Relaxed surfaces of LiSc2O3 (Immm)

Miller indices refer to the conventional cell with roughly a = 3.1 Å, b = 9.3 Å, c = 4.3 Å. A slab's termination, or an adsorbate's site, needn't be the most stable one. Unless it was free, the lattice is the bulk crystal's, which may come from another functional.

A (130) slab (5 Li, 15 O and 10 Sc atoms), relaxed in r2SCAN:
30
Lattice="4.2863 0 0 -2.1431 6.563 0 0 0 23.719" pbc="T T F"
Sc 2.143 0.068 7.55
O 2.143 2.184 7.526
Sc 2.143 4.314 7.498
O 0 4.436 7.48
O 2.143 6.476 7.487
Li 0 2.112 7.574
O 2.143 0.008 9.638
O 2.143 4.347 9.627
Li 0 0.007 9.659
O 0 2.203 9.704
Sc 2.143 2.156 9.67
Sc 0 4.406 9.689
Sc 0 6.527 11.818
O 0 0.034 11.863
O 2.143 2.185 11.856
Sc 0 2.255 11.901
O 0 4.391 11.859
Li 2.143 4.391 11.859
O 2.143 0.016 14.015
Sc 0 0.063 14.049
Sc 0 4.376 14.03
O 0 2.211 14.081
Li 2.143 2.212 14.06
O 2.143 4.435 14.092
Li 2.143 0.107 16.145
O 0 0.035 16.193
Sc 0 2.151 16.169
O 2.143 2.306 16.232
O 0 4.346 16.239
Sc 2.143 4.468 16.221

A (001) slab (5 Li, 15 O and 10 Sc atoms), relaxed in r2SCAN:
30
Lattice="3.0827 0 0 0 9.3146 0 0 0 23.4726" pbc="T T F"
Li 0 0 7.389
O 1.541 1.673 7.502
Sc 0 3.13 7.482
O 1.541 4.657 7.5
Sc 0 6.184 7.482
O 1.541 7.642 7.502
O 0 0 9.601
Sc 1.541 1.494 9.595
O 0 3.077 9.574
Li 1.541 4.657 9.583
O 0 6.238 9.574
Sc 1.541 7.821 9.595
Li 0 0 11.736
O 1.541 1.592 11.736
Sc 0 3.163 11.736
O 1.541 4.657 11.736
Sc 0 6.152 11.736
O 1.541 7.723 11.736
O 0 0 13.872
Sc 1.541 1.494 13.878
O 0 3.077 13.899
Li 1.541 4.657 13.889
O 0 6.238 13.899
Sc 1.541 7.821 13.878
O 1.541 1.673 15.971
Sc 0 3.13 15.991
O 1.541 4.657 15.972
Sc 0 6.184 15.991
O 1.541 7.642 15.971
Li 0 0 16.084

A (150) slab (14 Li, 42 O and 28 Sc atoms), relaxed in r2SCAN:
84
Lattice="4.2863 0 0 0 18.0094 0 0 0 26.0608" pbc="T T F"
O 0 14.521 7.532
Li 2.143 14.566 7.51
Sc 2.143 7.399 7.943
O 0 7.641 8.011
Sc 0 16.459 8.019
O 2.143 16.566 7.954
O 0 0.525 8.504
Sc 2.143 0.617 8.628
O 2.143 9.507 8.567
Sc 0 9.599 8.637
Li 0 2.577 9.126
O 2.143 2.62 9.093
O 0 11.613 9.127
Li 2.143 11.478 9.2
Sc 0 13.663 9.337
Sc 2.143 4.65 9.389
O 2.143 13.778 9.532
O 0 4.71 9.708
Sc 0 6.834 10.034
O 2.143 6.861 10.047
O 0 15.839 10.035
Sc 2.143 15.942 10.128
O 2.143 0.039 10.615
O 0 9.013 10.608
Li 2.143 8.966 10.626
Li 0 0.08 10.672
O 0 2.126 11.237
Sc 2.143 2.13 11.186
Sc 0 11.119 11.211
O 2.143 11.15 11.228
O 0 13.25 11.561
O 2.143 4.258 11.688
Sc 2.143 13.293 11.714
Sc 0 4.266 11.783
Li 2.143 6.329 12.081
O 0 6.356 12.215
Li 0 15.336 12.15
O 2.143 15.367 12.202
Sc 0 8.435 12.702
Sc 2.143 17.461 12.684
O 2.143 8.519 12.766
O 0 17.507 12.758
O 2.143 1.592 13.303
O 0 10.58 13.295
Sc 0 1.638 13.377
Sc 2.143 10.664 13.359
O 2.143 12.743 13.846
O 0 3.732 13.859
Li 2.143 3.763 13.911
Li 0 12.77 13.98
Sc 0 5.806 14.346
Sc 2.143 14.833 14.278
O 0 14.841 14.373
O 2.143 5.849 14.5
O 0 7.949 14.833
Sc 2.143 7.98 14.85
O 2.143 16.973 14.824
Sc 0 16.969 14.875
Li 2.143 1.009 15.389
O 0 1.05 15.446
Li 0 10.133 15.435
O 2.143 10.086 15.452
Sc 0 3.157 15.932
O 2.143 3.26 16.026
O 0 12.238 16.014
Sc 2.143 12.265 16.027
O 2.143 14.389 16.353
O 0 5.321 16.529
Sc 2.143 5.436 16.724
Sc 0 14.449 16.672
O 2.143 7.486 16.934
Li 0 7.621 16.86
Li 2.143 16.522 16.935
O 0 16.479 16.968
Sc 0 0.473 17.433
Sc 2.143 9.5 17.424
O 0 9.592 17.494
O 2.143 0.565 17.557
Sc 2.143 2.64 18.042
O 2.143 11.458 18.05
O 0 2.533 18.107
Sc 0 11.7 18.118
O 2.143 4.578 18.529
Li 0 4.533 18.551

A (011) slab (4 Li, 12 O and 8 Sc atoms), relaxed in r2SCAN with the first 10 atoms held:
24
Lattice="3.0827 0 0 1.5414 5.1268 0 0 0 29.8133" pbc="T T F"
O 1.541 0.353 12.006
Sc 1.541 4.054 12.662
O 3.083 2.688 13.291
Sc 1.541 1.322 13.919
O 1.541 5.022 14.576
Li 3.083 3.584 15.238
O 1.541 2.145 15.9
Sc 3.083 0.719 16.556
O 3.083 4.479 17.185
Sc 1.541 3.113 17.813
Li 1.543 4.696 7.343
O 3.083 3.67 8.188
Sc 1.542 2.276 8.698
O 3.083 0.949 9.435
Sc 3.084 4.694 10.017
O 1.542 3.263 10.655
Li 3.086 1.822 11.316
O 3.083 1.707 18.476
Li 1.542 0.273 19.116
O 1.541 3.911 19.796
Sc 3.083 2.48 20.509
O 1.541 1.092 21.029
Sc 1.541 4.832 21.644
O 3.083 3.664 22.174
